Relaxed crystal structures

GeAsS (C2/m), relaxed in r2SCAN+D4:
{"group": "C2/m", "cell": {"a": 13.004, "b": 3.492, "c": 7.558, "beta": 121.94}, "sites": [["Ge", "4i", 0.0073, 0, 0.844], ["As", "4i", 0.2032, 0, 0.8652], ["S", "4i", 0.3977, 0, 0.6423]]}

GeAsS (C2/m), relaxed in r2SCAN+D4:
{"group": "C2/m", "cell": {"a": 14.249, "b": 3.477, "c": 6.564, "beta": 112.07}, "sites": [["Ge", "4i", 0.0896, 0, 0.1192], ["As", "4i", 0.1934, 0, 0.8884], ["S", "4i", 0.6161, 0, 0.3525]]}

GeAs2S (Pmmn), relaxed in r2SCAN+D4:
{"group": "Pmmn", "origin": 2, "cell": {"a": 10.464, "b": 3.52, "c": 4.952}, "sites": [["Ge", "2a", 0.25, 0.25, 0.1305], ["S", "2b", 0.25, 0.75, 0.4223], ["As", "4f", 0.452, 0.25, 0.8585]]}

Ge2AsS2 (C2/m), relaxed in r2SCAN+D4:
{"group": "I2/m", "cell": {"a": 12.201, "b": 3.445, "c": 12.052, "beta": 104.6}, "sites": [["Ge", "4i", 0.0928, 0, 0.0681], ["Ge", "4i", 0.2515, 0, 0.9732], ["As", "4i", 0.1816, 0, 0.7598], ["S", "4i", 0.6004, 0, 0.6891], ["S", "4i", 0.8663, 0, 0.5417]]}

GeS (Imm2), relaxed in r2SCAN+D4:
{"group": "Imm2", "cell": {"a": 10.592, "b": 3.417, "c": 14.537}, "sites": [["Ge", "2a", 0, 0, 0.1463], ["Ge", "4c", 0.1911, 0, 0.0444], ["Ge", "4c", 0.1175, 0, 0.8813], ["S", "2b", 0, 0.5, 0.245], ["S", "4c", 0.8209, 0, 0.5727], ["S", "4c", 0.6964, 0, 0.3015]]}

GeAsSe (C2/m), relaxed in r2SCAN+D4:
{"group": "C2/m", "cell": {"a": 14.21, "b": 3.6, "c": 6.697, "beta": 110.92}, "sites": [["Ge", "4i", 0.0881, 0, 0.1176], ["As", "4i", 0.1949, 0, 0.894], ["Se", "4i", 0.6126, 0, 0.363]]}

GeAsSe (C2/m), relaxed in r2SCAN+D4:
{"group": "C2/m", "cell": {"a": 14.205, "b": 3.581, "c": 8.977, "beta": 131.6}, "sites": [["Ge", "4i", 0.9767, 0, 0.1084], ["As", "4i", 0.7447, 0, 0.8996], ["Se", "4i", 0.5891, 0, 0.3388]]}

GeAsSe (C2/m), relaxed in r2SCAN+rVV10:
{"group": "C2/m", "cell": {"a": 14.189, "b": 3.579, "c": 8.973, "beta": 131.96}, "sites": [["Ge", "4i", 0.977, 0, 0.1087], ["As", "4i", 0.7437, 0, 0.8984], ["Se", "4i", 0.5912, 0, 0.3408]]}

GeAsSe (Cmc21), relaxed in r2SCAN+D4:
{"group": "Cmc2_1", "cell": {"a": 3.586, "b": 14.213, "c": 13.03}, "sites": [["Ge", "4a", 0, 0.7157, 0.0556], ["Ge", "4a", 0, 0.5786, 0.9432], ["As", "4a", 0, 0.862, 0.9521], ["As", "4a", 0, 0.4362, 0.0547], ["Se", "4a", 0, 0.1963, 0.1734], ["Se", "4a", 0, 0.091, 0.8243]]}
